Relaxed surfaces of CsSb8Te4Hf12Ge12 (Fmmm)

Miller indices refer to the conventional cell with roughly a = 5.3 Å, b = 15.9 Å, c = 42.7 Å. A slab's termination, or an adsorbate's site, needn't be the most stable one. Unless it was free, the lattice is the bulk crystal's, which may come from another functional.

A (001) slab (2 Cs, 24 Ge, 24 Hf, 16 Sb and 8 Te atoms), relaxed in r2SCAN+rVV10:
74
Lattice="8.3954 0 0 -3.3595 10.0763 0 0 0 37.6895" pbc="T T F"
Cs 0 -0.001 8.395
Te 2.538 0.844 11.106
Te 4.184 4.192 11.091
Te 0.851 5.885 11.091
Te 2.498 9.232 11.106
Sb -0.833 2.512 11.176
Sb 5.868 7.564 11.176
Hf 0 0 12.439
Hf 5.055 1.693 12.404
Hf 1.671 3.364 12.402
Hf -1.68 5.038 12.388
Hf 3.364 6.713 12.402
Hf -0.019 8.384 12.404
Ge 4.198 0 14.549
Ge 3.359 2.52 14.55
Ge 5.875 3.361 14.547
Ge 0.002 4.202 14.544
Ge 5.033 5.875 14.544
Ge -0.839 6.716 14.547
Ge 1.676 7.557 14.55
Ge 6.711 0.839 14.555
Ge 0.847 1.683 14.554
Ge 2.518 5.038 14.553
Ge 4.19 8.393 14.554
Ge -1.675 9.238 14.556
Hf 2.522 0.841 16.674
Hf -0.84 2.521 16.665
Hf 4.197 4.198 16.671
Hf 0.839 5.878 16.67
Hf 5.875 7.555 16.666
Hf 2.515 9.236 16.673
Sb 0 0 17.889
Sb 5.038 1.68 17.893
Sb 1.679 3.36 17.893
Sb -1.68 5.038 17.892
Sb 3.356 6.716 17.892
Sb -0.001 8.396 17.893
Sb 2.518 0.839 19.796
Sb -0.84 2.519 19.8
Sb 4.197 4.199 19.797
Sb 0.84 5.879 19.797
Sb -2.52 7.557 19.797
Sb 2.517 9.235 19.797
Hf 5.034 1.678 21.016
Hf 1.681 3.36 21.016
Hf -1.679 5.04 21.024
Hf 3.357 6.717 21.019
Hf -0.001 8.397 21.019
Hf 5.036 10.074 21.024
Ge 4.196 -0.001 23.14
Ge 6.709 0.836 23.135
Ge 0.845 1.68 23.134
Ge 3.358 2.519 23.141
Ge 5.871 3.358 23.134
Ge 0.007 4.202 23.135
Ge 2.52 5.038 23.14
Ge 5.035 5.879 23.142
Ge -0.837 6.721 23.145
Ge 1.678 7.557 23.137
Ge 4.194 8.394 23.145
Ge -1.679 9.235 23.142
Hf 2.5 0.826 25.285
Hf -0.84 2.519 25.25
Hf 4.215 4.211 25.285
Hf 0.832 5.883 25.287
Hf -2.52 7.557 25.301
Hf 2.525 9.232 25.287
Sb 8.388 0.007 26.514
Sb -1.672 5.031 26.513
Te 5.018 1.675 26.584
Te 1.698 3.363 26.584
Te 3.345 6.711 26.598
Te 0.012 8.403 26.599
Cs -0.84 2.52 29.294

A (137) slab (4 Cs, 48 Ge, 48 Hf, 32 Sb and 16 Te atoms), relaxed in r2SCAN+rVV10:
148
Lattice="11.2647 0 0 1.8803 25.0361 0 0 0 28.8819" pbc="T T F"
Ge 3.758 18.121 8.182
Ge 7.523 18.112 8.172
Ge 11.257 18.108 8.17
Sb 3.744 22.264 8.335
Sb 7.518 22.259 8.339
Sb 11.27 22.27 8.332
Sb 5.651 4.643 8.588
Hf 3.759 15.529 8.964
Hf 7.531 15.498 8.962
Hf 11.247 15.493 8.97
Ge 5.644 2.167 9.189
Hf 1.875 20.083 9.26
Hf 5.639 20.087 9.257
Hf 9.396 20.087 9.263
Te 5.628 13.385 9.43
Ge 1.805 2.348 9.464
Ge 9.471 2.372 9.47
Te 1.893 13.389 9.464
Sb 9.387 13.393 9.52
Te 1.974 6.206 9.624
Te 9.319 6.253 9.741
Cs 7.847 9.706 9.676
Ge 1.872 17.351 9.776
Ge 5.644 17.351 9.781
Ge 9.389 17.359 9.785
Hf 3.737 24.745 10.041
Hf 7.519 24.719 10.044
Hf 11.292 24.752 10.033
Hf 3.595 4.213 10.649
Hf 7.649 4.235 10.661
Hf 11.29 4.331 10.723
Sb 1.879 22.702 10.826
Sb 5.628 22.7 10.814
Sb 9.406 22.706 10.82
Ge 3.741 1.515 11.027
Ge 7.538 1.533 11.029
Ge 11.267 1.553 11.111
Ge 3.764 16.311 11.526
Ge 7.507 16.313 11.522
Ge 11.27 16.311 11.525
Sb 3.759 20.052 11.474
Sb 7.515 20.062 11.478
Sb 11.268 20.057 11.482
Hf 11.246 13.52 11.849
Hf 3.773 13.509 11.861
Hf 7.523 13.516 11.864
Hf 1.882 18.103 12.564
Hf 5.639 18.108 12.564
Hf 9.389 18.104 12.562
Ge 1.883 0.478 12.73
Ge 5.638 0.507 12.696
Ge 9.386 0.483 12.727
Cs 3.59 7.904 12.741
Te 1.854 11.432 12.702
Sb 5.656 11.442 12.715
Te 5.645 4.471 12.779
Te 9.408 11.376 12.792
Sb 1.855 4.333 12.99
Te 9.421 4.373 13.028
Ge 1.874 15.294 13.016
Ge 5.643 15.299 13.016
Ge 9.392 15.298 13.032
Hf 3.765 22.736 13.132
Hf 7.513 22.747 13.121
Hf 11.265 22.742 13.137
Hf 3.744 2.304 13.82
Hf 7.524 2.297 13.848
Hf 11.264 2.257 13.902
Sb 1.881 20.722 14.09
Sb 5.64 20.727 14.09
Sb 9.39 20.728 14.089
Ge 1.885 24.528 14.265
Ge 5.641 24.54 14.251
Ge 9.387 24.543 14.251
Ge 3.756 14.305 14.617
Ge 7.519 14.291 14.631
Ge 11.265 14.294 14.631
Sb 3.76 18.111 14.792
Sb 7.516 18.105 14.793
Sb 11.265 18.106 14.792
Hf 3.761 11.54 14.98
Hf 7.501 11.5 15.034
Hf 11.281 11.493 15.062
Hf 5.641 16.092 15.745
Hf 1.876 16.097 15.75
Hf 9.392 16.086 15.761
Ge 7.514 23.535 15.85
Te 5.604 9.424 15.854
Sb 1.906 9.464 15.892
Ge 3.768 23.539 15.865
Ge 11.263 23.534 15.866
Te 5.618 2.421 16.09
Cs 11.435 5.893 16.141
Te 9.38 9.326 16.103
Te 1.907 2.365 16.18
Sb 9.369 2.355 16.167
Ge 1.878 13.32 16.152
Ge 5.64 13.314 16.155
Ge 9.387 13.291 16.186
Hf 3.759 20.731 16.318
Hf 7.517 20.729 16.32
Hf 11.267 20.726 16.318
Hf 3.779 0.277 17.033
Hf 7.502 0.281 17.018
Hf 11.253 0.288 17.021
Sb 1.882 18.781 17.408
Sb 5.637 18.777 17.4
Sb 9.391 18.772 17.404
Ge 1.877 22.522 17.356
Ge 5.636 22.522 17.357
Ge 9.399 22.52 17.36
Ge 3.759 12.245 17.771
Ge 7.488 12.264 17.853
Ge 11.285 12.282 17.855
Sb 3.762 16.131 18.056
Sb 7.499 16.128 18.062
Sb 11.277 16.134 18.068
Hf 3.735 9.467 18.159
Hf 7.376 9.562 18.221
Hf 11.43 9.584 18.233
Hf 1.904 14.088 18.84
Hf 5.614 14.081 18.849
Hf 9.387 14.114 18.838
Te 5.706 7.545 19.141
Ge 3.769 21.483 19.106
Ge 7.516 21.475 19.097
Ge 11.261 21.482 19.1
Cs 7.178 4.092 19.206
Te 1.787 7.592 19.258
Te 1.867 0.408 19.418
Sb 5.638 0.404 19.362
Ge 1.955 11.449 19.418
Ge 5.554 11.425 19.411
Te 9.398 0.412 19.452
Hf 3.766 18.75 19.622
Hf 7.509 18.746 19.618
Hf 11.267 18.747 19.625
Ge 9.381 11.63 19.693
Hf 1.882 23.305 19.918
Hf 5.658 23.341 19.912
Hf 9.375 23.336 19.92
Sb 9.374 9.154 20.294
Sb 1.897 16.569 20.547
Sb 5.635 16.564 20.55
Sb 9.388 16.574 20.543
Ge 1.883 20.713 20.7
Ge 5.649 20.726 20.712
Ge 9.383 20.721 20.71

A (010) slab (3 Cs, 36 Ge, 36 Hf, 24 Sb and 12 Te atoms), relaxed in r2SCAN+rVV10:
111
Lattice="5.3108 0 0 2.6554 21.3095 0 0 0 40.2733" pbc="T T F"
Ge 3.993 14.778 8.275
Ge 6.628 14.778 8.275
Sb 2.655 12.128 8.739
Te 2.655 3.197 9.258
Sb 5.311 9.505 9.277
Te 5.311 18.074 9.281
Hf 5.311 12.653 9.64
Hf 2.655 16.91 9.593
Hf 2.655 8.424 9.728
Hf 5.311 4.068 9.968
Ge 1.336 6.286 10.817
Ge 3.975 6.286 10.817
Ge 3.985 14.832 10.858
Ge 6.637 14.832 10.858
Cs 5.311 21.22 11.731
Hf 2.655 12.716 12.09
Hf 5.311 17.008 12.111
Sb 2.655 18.291 12.107
Hf 2.655 4.17 12.247
Hf 5.311 8.448 12.181
Sb 2.655 9.671 12.187
Sb 5.311 11.491 12.182
Sb 5.311 2.751 12.353
Ge 1.321 6.31 13.501
Ge 3.99 6.31 13.501
Ge 3.978 14.875 13.504
Ge 6.644 14.875 13.504
Hf 2.655 8.458 14.828
Sb 2.655 11.583 14.818
Hf 5.311 12.758 14.805
Hf 2.655 17.055 14.761
Te 5.311 18.357 14.759
Te 2.655 2.861 14.892
Hf 5.311 4.179 14.9
Sb 5.311 9.62 14.852
Ge 3.977 14.913 16.119
Ge 6.645 14.913 16.119
Ge 1.327 6.336 16.165
Ge 3.984 6.336 16.165
Hf 5.311 17.072 17.433
Te 2.655 18.385 17.401
Te 5.311 2.894 17.534
Hf 2.655 4.199 17.539
Hf 5.311 8.466 17.509
Sb 2.655 9.687 17.486
Sb 5.311 11.578 17.474
Hf 2.655 12.802 17.466
Ge 1.326 6.352 18.836
Ge 3.984 6.352 18.836
Ge 3.981 14.936 18.786
Ge 6.641 14.936 18.786
Cs 0 0 20.137
Sb 5.311 9.696 20.147
Sb 2.655 11.613 20.126
Hf 5.311 12.828 20.123
Hf 2.655 17.087 20.08
Sb 5.311 18.318 20.073
Sb 2.655 2.991 20.201
Hf 5.311 4.223 20.193
Hf 2.655 8.481 20.15
Ge 3.982 14.957 21.438
Ge 6.64 14.957 21.438
Ge 1.325 6.373 21.487
Ge 3.985 6.373 21.487
Hf 5.311 17.11 22.735
Te 2.655 18.415 22.739
Hf 2.655 4.238 22.84
Hf 5.311 8.508 22.807
Sb 2.655 9.731 22.8
Sb 5.311 11.622 22.787
Hf 2.655 12.844 22.765
Te 5.311 2.924 22.872
Ge 3.982 14.973 24.109
Ge 6.639 14.973 24.109
Ge 1.322 6.396 24.154
Ge 3.989 6.396 24.154
Sb 2.655 11.689 25.421
Hf 5.311 12.852 25.445
Hf 2.655 17.13 25.373
Te 5.311 18.448 25.381
Te 2.655 2.953 25.514
Hf 5.311 4.254 25.512
Hf 2.655 8.552 25.468
Sb 5.311 9.727 25.456
Ge 1.322 6.435 26.769
Ge 3.989 6.435 26.769
Ge 3.976 14.999 26.772
Ge 6.645 14.999 26.772
Sb 2.655 18.559 27.92
Hf 5.311 17.14 28.027
Sb 2.655 9.819 28.091
Sb 5.311 11.639 28.087
Hf 2.655 12.861 28.092
Sb 5.311 3.018 28.167
Hf 2.655 4.302 28.162
Hf 5.311 8.594 28.183
Cs 2.655 0.09 28.542
Ge 1.329 6.477 29.415
Ge 3.981 6.477 29.415
Ge 3.991 15.023 29.456
Ge 6.63 15.023 29.456
Hf 2.655 17.241 30.306
Hf 5.311 12.885 30.545
Hf 2.655 8.657 30.633
Hf 5.311 4.399 30.681
Te 2.655 3.236 30.993
Sb 2.655 11.804 30.996
Te 5.311 18.112 31.016
Sb 5.311 9.181 31.535
Ge 1.338 6.531 31.998
Ge 3.973 6.531 31.998

A (010) slab (2 Cs, 24 Ge, 24 Hf, 16 Sb and 8 Te atoms), relaxed in r2SCAN+rVV10 with the first 24 atoms held:
74
Lattice="5.3108 0 0 2.6554 21.3095 0 0 0 30.998" pbc="T T F"
Ge 1.327 6.362 13.504
Ge 3.984 6.362 13.504
Ge 3.983 14.948 13.504
Ge 6.639 14.948 13.504
Te 5.311 2.909 14.844
Hf 2.655 4.21 14.814
Hf 5.311 8.484 14.829
Sb 2.655 9.699 14.827
Sb 5.311 11.61 14.827
Hf 2.655 12.825 14.829
Hf 5.311 17.099 14.814
Te 2.655 18.401 14.844
Ge 1.328 6.361 16.154
Ge 3.983 6.361 16.154
Ge 3.983 14.949 16.154
Ge 6.638 14.949 16.154
Te 2.655 2.909 17.465
Hf 5.311 4.21 17.495
Hf 2.655 8.484 17.48
Sb 5.311 9.699 17.482
Sb 2.655 11.61 17.482
Hf 5.311 12.825 17.48
Hf 2.655 17.099 17.495
Te 5.311 18.401 17.465
Ge 1.316 6.439 8.303
Ge 3.995 6.439 8.303
Ge 3.972 14.87 8.303
Ge 6.65 14.87 8.303
Sb 2.655 9.21 9.044
Sb 5.311 12.1 9.044
Te 5.311 3.147 9.335
Te 2.655 18.163 9.335
Hf 2.655 4.323 9.592
Hf 5.311 16.987 9.592
Hf 5.311 8.469 9.657
Hf 2.655 12.84 9.657
Ge 1.323 6.371 10.893
Ge 3.988 6.371 10.893
Ge 3.978 14.938 10.893
Ge 6.644 14.938 10.893
Cs 0 0 11.902
Sb 2.655 2.954 12.146
Hf 2.655 8.505 12.122
Hf 5.311 12.805 12.122
Sb 5.311 18.356 12.146
Hf 5.311 4.201 12.159
Sb 5.311 9.759 12.161
Sb 2.655 11.55 12.161
Hf 2.655 17.109 12.159
Ge 1.319 6.374 18.85
Ge 3.992 6.374 18.85
Ge 3.975 14.935 18.85
Ge 6.647 14.935 18.85
Sb 5.311 2.824 20.061
Hf 2.655 4.257 20.126
Sb 2.655 9.714 20.096
Sb 5.311 11.596 20.096
Hf 5.311 17.053 20.126
Sb 2.655 18.486 20.061
Hf 5.311 8.531 20.179
Hf 2.655 12.778 20.179
Cs 2.655 0 20.861
Ge 1.341 6.407 21.533
Ge 3.969 6.407 21.533
Ge 3.997 14.903 21.533
Ge 6.625 14.903 21.533
Hf 5.311 4.203 22.416
Hf 2.655 17.106 22.416
Hf 2.655 8.611 22.61
Hf 5.311 12.699 22.61
Te 2.655 3.344 23.15
Sb 5.311 9.425 23.114
Sb 2.655 11.884 23.114
Te 5.311 17.965 23.15

A (101) slab (4 Cs, 48 Ge, 48 Hf, 32 Sb and 16 Te atoms), relaxed in r2SCAN+rVV10 with the first 58 atoms held:
148
Lattice="15.9289 0 0 0 21.4743 0 0 0 26.5604" pbc="T T F"
Hf 2.642 17.625 11.346
Hf 7.964 17.609 11.348
Hf 13.287 17.625 11.346
Ge 1.332 6.806 11.356
Ge 3.982 6.805 11.356
Ge 6.632 6.805 11.355
Ge 9.297 6.805 11.355
Ge 11.947 6.805 11.356
Ge 14.597 6.806 11.356
Hf 0 13.39 11.873
Hf 5.307 13.384 11.874
Hf 10.621 13.384 11.874
Sb 2.655 12.178 12.024
Sb 7.964 12.181 12.024
Sb 13.274 12.178 12.024
Sb 0 10.279 12.261
Sb 5.309 10.282 12.261
Sb 10.619 10.282 12.261
Hf 2.657 9.076 12.411
Hf 7.964 9.07 12.412
Hf 13.272 9.076 12.411
Hf 5.322 4.835 12.939
Hf 10.606 4.835 12.939
Hf 0 4.85 12.937
Ge 1.332 15.654 12.93
Ge 3.982 15.655 12.929
Ge 6.632 15.654 12.929
Ge 9.297 15.654 12.929
Ge 11.947 15.655 12.929
Ge 14.597 15.654 12.93
Te 2.671 3.543 13.1
Te 13.258 3.543 13.1
Sb 7.964 3.619 13.091
Cs 0 0.657 13.46
Te 2.671 19.245 13.82
Sb 7.964 19.169 13.829
Te 13.258 19.245 13.82
Ge 1.332 7.134 13.99
Ge 3.982 7.133 13.991
Ge 6.632 7.134 13.991
Ge 9.297 7.134 13.991
Ge 11.947 7.133 13.991
Ge 14.597 7.134 13.99
Hf 0 17.938 13.983
Hf 5.322 17.953 13.981
Hf 10.606 17.953 13.981
Hf 2.657 13.712 14.509
Hf 7.964 13.718 14.508
Hf 13.272 13.712 14.509
Sb 0 12.509 14.659
Sb 5.309 12.506 14.659
Sb 10.619 12.506 14.659
Sb 2.655 10.61 14.896
Sb 7.964 10.607 14.896
Sb 13.274 10.61 14.896
Hf 0 9.398 15.047
Hf 5.307 9.404 15.046
Hf 10.621 9.404 15.046
Te 2.623 18.164 8.241
Te 13.306 18.164 8.241
Cs 0 0.074 8.258
Sb 7.964 17.942 8.262
Ge 6.627 6.444 8.844
Ge 9.302 6.444 8.844
Ge 1.368 6.514 8.816
Ge 14.561 6.514 8.816
Ge 3.995 6.569 8.797
Ge 11.934 6.569 8.797
Sb 7.964 9.123 8.921
Sb 0 12.622 8.864
Sb 5.41 11.942 9.077
Sb 10.519 11.942 9.077
Hf 0 17.328 9.083
Hf 5.315 17.375 9.06
Hf 10.614 17.375 9.06
Hf 2.736 12.995 9.395
Hf 13.193 12.995 9.395
Hf 7.964 13.148 9.421
Sb 2.577 9.895 9.484
Sb 13.351 9.895 9.484
Hf 0 8.706 9.817
Hf 5.261 8.816 9.795
Hf 10.668 8.816 9.795
Sb 0 3.843 9.866
Ge 1.347 15.291 10.27
Ge 3.978 15.33 10.272
Ge 11.951 15.33 10.272
Ge 14.582 15.291 10.27
Ge 6.627 15.361 10.284
Ge 9.302 15.361 10.284
Te 5.335 3.268 10.369
Te 10.594 3.268 10.369
Hf 2.742 4.618 10.377
Hf 7.964 4.58 10.41
Hf 13.187 4.618 10.377
Cs 7.964 0.369 10.843
Sb 0 19.012 11.244
Te 5.277 19.069 11.238
Te 10.652 19.069 11.238
Hf 7.964 5.17 15.51
Ge 3.986 15.932 15.537
Ge 6.592 15.937 15.51
Ge 9.337 15.937 15.51
Ge 11.943 15.932 15.537
Ge 1.335 15.957 15.495
Ge 14.594 15.957 15.495
Hf 2.631 5.172 15.569
Hf 13.297 5.172 15.569
Te 5.28 3.718 15.68
Te 10.648 3.718 15.68
Sb 0 3.788 15.666
Cs 7.964 0.932 16.163
Hf 2.74 18.144 16.531
Hf 13.188 18.144 16.531
Hf 7.964 18.159 16.493
Ge 6.634 7.415 16.611
Ge 9.295 7.415 16.611
Ge 1.338 7.491 16.64
Ge 3.97 7.463 16.631
Ge 11.958 7.463 16.631
Ge 14.591 7.491 16.64
Te 5.344 19.473 16.56
Te 10.585 19.473 16.56
Sb 0 18.888 17.045
Hf 5.247 13.95 17.136
Hf 10.682 13.95 17.136
Hf 0 14.072 17.083
Sb 2.568 12.867 17.434
Sb 13.361 12.867 17.434
Hf 7.964 9.625 17.497
Hf 2.736 9.785 17.526
Hf 13.193 9.785 17.526
Hf 0 5.42 17.843
Hf 5.295 5.425 17.849
Hf 10.634 5.425 17.849
Sb 5.412 10.829 17.843
Sb 10.517 10.829 17.843
Sb 7.964 13.62 17.94
Ge 1.347 16.266 18.037
Ge 6.627 16.294 18.019
Ge 9.302 16.294 18.019
Ge 14.581 16.266 18.037
Sb 0 10.114 18.085
Ge 3.975 16.193 18.109
Ge 11.954 16.193 18.109
Sb 7.964 4.921 18.636
Te 2.65 4.686 18.667
Te 13.279 4.686 18.667

A (104) slab (5 Cs, 60 Ge, 60 Hf, 40 Sb and 20 Te atoms), relaxed in r2SCAN+rVV10:
185
Lattice="15.9289 0 0 -7.9644 23.8099 0 0 0 28.044" pbc="T T F"
Sb 0 10.853 7.955
Sb 5.291 5.008 8.078
Sb 10.638 5.008 8.078
Te 5.314 11.511 8.063
Te 10.615 11.511 8.063
Sb 0 4.53 8.343
Ge 3.98 8.009 8.367
Ge 6.671 8.021 8.412
Ge 9.257 8.021 8.412
Ge 11.949 8.009 8.367
Hf 2.622 5.537 8.501
Hf 7.964 5.542 8.529
Hf 13.307 5.537 8.501
Ge -1.37 8.046 8.541
Ge 1.37 8.046 8.541
Hf -2.702 10.48 8.825
Hf 2.702 10.48 8.825
Hf 7.964 10.533 8.821
Cs 0 15.748 9.339
Sb 2.718 2.586 9.597
Sb 7.964 2.618 9.556
Sb 13.211 2.586 9.597
Te -5.33 19.625 9.959
Te 5.33 19.625 9.959
Sb 0 19.66 9.976
Ge -1.33 23.032 10.115
Ge 1.33 23.032 10.115
Ge -6.612 23.124 10.096
Ge -3.966 23.055 10.126
Ge 3.966 23.055 10.126
Ge 6.612 23.124 10.096
Hf 0 1.769 10.257
Hf -2.652 20.636 10.311
Hf 2.652 20.636 10.311
Hf 7.964 20.743 10.313
Hf 5.343 1.682 10.364
Hf 10.585 1.682 10.364
Te -2.601 12.872 10.398
Te 2.601 12.872 10.398
Sb 7.964 12.816 10.505
Hf 0 6.621 10.576
Hf 5.313 6.656 10.619
Hf 10.616 6.656 10.619
Ge 3.996 9.127 10.85
Ge 11.932 9.127 10.85
Ge -1.347 9.13 10.898
Ge 1.347 9.13 10.898
Ge 6.642 9.136 10.853
Ge 9.287 9.136 10.853
Hf 0 11.604 11.044
Hf 5.325 11.671 11.007
Hf 10.604 11.671 11.007
Sb 2.664 5.572 11.246
Sb 13.265 5.572 11.246
Sb 7.964 5.586 11.272
Cs 7.964 16.685 11.323
Sb 0 3.937 12.083
Sb 5.312 3.957 12.072
Sb 10.616 3.957 12.072
Hf -5.34 21.72 12.276
Hf 0 21.717 12.286
Hf 5.34 21.72 12.276
Ge 1.314 0.387 12.443
Ge 14.614 0.387 12.443
Ge 3.999 0.364 12.482
Ge 6.618 0.355 12.474
Ge 9.31 0.355 12.474
Ge 11.93 0.364 12.482
Hf 2.658 2.856 12.628
Hf 7.964 2.854 12.624
Hf 13.271 2.856 12.628
Sb 0 14.019 12.822
Te 5.296 14.045 12.791
Te 10.633 14.045 12.791
Te -2.709 20.431 13.047
Te 2.709 20.431 13.047
Sb 7.964 20.442 13.027
Hf 2.666 7.878 13.075
Hf 7.964 7.896 13.071
Hf 13.263 7.878 13.075
Ge -1.33 10.377 13.227
Ge 1.33 10.377 13.227
Ge 3.984 10.382 13.201
Ge 6.63 10.372 13.208
Ge 9.299 10.372 13.208
Ge 11.945 10.382 13.201
Hf -2.641 12.87 13.351
Hf 2.641 12.87 13.351
Hf 7.964 12.861 13.39
Sb 0 6.858 13.516
Sb 5.317 6.857 13.536
Sb 10.611 6.857 13.536
Cs 0 17.887 14.022
Sb 2.647 5.107 14.508
Sb 7.964 5.106 14.528
Sb 13.282 5.107 14.508
Hf -2.641 22.904 14.693
Hf 2.641 22.904 14.693
Hf 7.964 22.913 14.654
Ge 1.334 1.592 14.836
Ge 3.98 1.582 14.843
Ge 6.634 1.587 14.817
Ge 9.294 1.587 14.817
Ge 11.949 1.582 14.843
Ge 14.594 1.592 14.836
Hf 0 4.068 14.973
Hf 5.299 4.086 14.969
Hf 10.63 4.086 14.969
Te -2.709 15.344 14.997
Te 2.709 15.344 14.997
Sb 7.964 15.332 15.017
Sb 0 21.755 15.222
Te -5.296 21.729 15.253
Te 5.296 21.729 15.253
Hf 0 9.11 15.42
Hf 5.307 9.108 15.416
Hf 10.622 9.108 15.416
Ge -1.346 11.609 15.57
Ge 1.346 11.609 15.57
Ge 3.965 11.6 15.562
Ge 6.65 11.577 15.601
Ge 9.279 11.577 15.601
Ge 11.963 11.6 15.562
Hf 0 14.057 15.758
Hf 5.34 14.054 15.768
Hf 10.589 14.054 15.768
Sb -2.652 8.008 15.972
Sb 2.652 8.008 15.972
Sb 7.964 8.027 15.961
Cs 7.964 19.089 16.721
Sb 0 6.378 16.772
Sb 5.3 6.393 16.798
Sb 10.628 6.393 16.798
Hf 2.64 0.293 17.037
Hf 13.289 0.293 17.037
Hf 7.964 0.36 17
Ge 6.618 2.834 17.146
Ge 9.311 2.834 17.146
Ge 1.323 2.828 17.191
Ge 3.968 2.837 17.194
Ge 11.961 2.837 17.194
Ge 14.606 2.828 17.191
Hf 2.652 5.308 17.425
Hf 13.277 5.308 17.425
Hf 7.964 5.343 17.468
Sb 7.964 22.958 17.539
Te -2.601 22.902 17.646
Te 2.601 22.902 17.646
Hf -2.621 10.282 17.68
Hf 2.621 10.282 17.68
Hf 7.964 15.032 17.731
Hf -2.652 15.138 17.733
Hf 2.652 15.138 17.733
Hf 7.964 10.195 17.787
Ge -3.966 12.72 17.918
Ge -1.33 12.743 17.929
Ge 1.33 12.743 17.929
Ge 3.966 12.72 17.918
Ge 6.612 12.651 17.948
Ge 9.317 12.651 17.948
Te -5.33 16.149 18.085
Sb 0 16.114 18.068
Te 5.33 16.149 18.085
Sb 5.247 9.379 18.447
Sb 10.682 9.379 18.447
Sb 0 9.346 18.488
Cs 0 20.026 18.705
Hf 0 1.432 19.223
Hf 5.262 1.484 19.219
Hf 10.667 1.484 19.219
Ge 6.594 3.918 19.503
Ge 9.335 3.918 19.503
Hf 0 6.422 19.515
Hf 5.342 6.427 19.543
Hf 10.586 6.427 19.543
Ge -1.293 3.943 19.632
Ge 1.293 3.943 19.632
Ge 3.985 3.956 19.677
Ge 11.944 3.956 19.677
Sb 7.964 7.434 19.701
Te 2.65 0.453 19.981
Te 13.278 0.453 19.981
Sb 2.674 6.956 19.966
Sb 13.255 6.956 19.966
Sb 7.964 1.111 20.089

A (011) slab (2 Cs, 24 Ge, 24 Hf, 16 Sb and 8 Te atoms), relaxed in r2SCAN+rVV10 with the first 25 atoms held:
74
Lattice="5.3108 0 0 0 22.7492 0 0 0 30.3339" pbc="T T F"
Hf 0 6.443 13.159
Sb 2.655 5.301 13.586
Ge 1.328 8.891 13.666
Ge 3.983 8.891 13.666
Te 2.655 12.595 13.712
Hf 2.655 20.192 13.703
Hf 0 11.365 14.14
Te 0 18.962 14.131
Ge 1.327 22.665 14.177
Ge 3.984 22.665 14.177
Sb 0 3.506 14.257
Hf 2.655 2.365 14.683
Hf 2.655 7.367 15.65
Sb 0 6.228 16.074
Ge 1.328 9.82 16.148
Ge 3.983 9.82 16.148
Te 0 13.513 16.168
Hf 0 21.131 16.172
Sb 2.655 19.969 16.606
Ge 1.327 0.849 16.672
Ge 3.984 0.849 16.672
Sb 2.655 4.438 16.743
Hf 2.655 12.304 16.651
Hf 0 3.301 17.17
Cs 0 17.173 17.652
Sb 2.655 4.281 7.792
Hf 0 4.641 8.39
Ge 1.308 7.121 8.608
Ge 4.002 7.121 8.608
Sb 0 17.682 8.596
Te 2.655 10.621 8.651
Sb 0 1.643 9.075
Hf 2.655 18.518 9.074
Ge 1.313 20.939 9.207
Ge 3.998 20.939 9.207
Hf 0 9.573 9.312
Hf 2.655 0.605 9.749
Cs 2.655 14.344 9.992
Hf 2.655 5.48 10.629
Sb 0 4.361 11.12
Ge 1.328 7.931 11.144
Ge 3.983 7.931 11.144
Hf 0 19.315 11.19
Sb 0 11.663 11.252
Hf 2.655 10.419 11.635
Ge 1.35 21.742 11.677
Ge 3.961 21.742 11.677
Sb 2.655 2.627 11.76
Te 2.655 17.937 11.778
Hf 0 1.462 12.151
Hf 0 8.268 18.162
Sb 2.655 7.102 18.575
Sb 2.655 14.495 18.556
Ge 1.338 10.732 18.655
Ge 3.972 10.732 18.655
Hf 2.655 22.055 18.69
Te 0 20.828 19.111
Ge 1.327 1.806 19.172
Ge 3.983 1.806 19.172
Sb 0 5.376 19.226
Hf 0 13.154 19.166
Hf 2.655 4.246 19.709
Hf 2.655 9.135 20.581
Hf 0 0.214 21.043
Ge 1.328 11.524 21.13
Ge 3.983 11.524 21.13
Sb 0 8.074 21.231
Hf 2.655 13.955 21.227
Te 2.655 21.864 21.63
Ge 1.316 2.619 21.723
Ge 3.995 2.619 21.723
Te 0 14.97 21.66
Hf 0 5.093 21.955
Sb 2.655 5.449 22.569
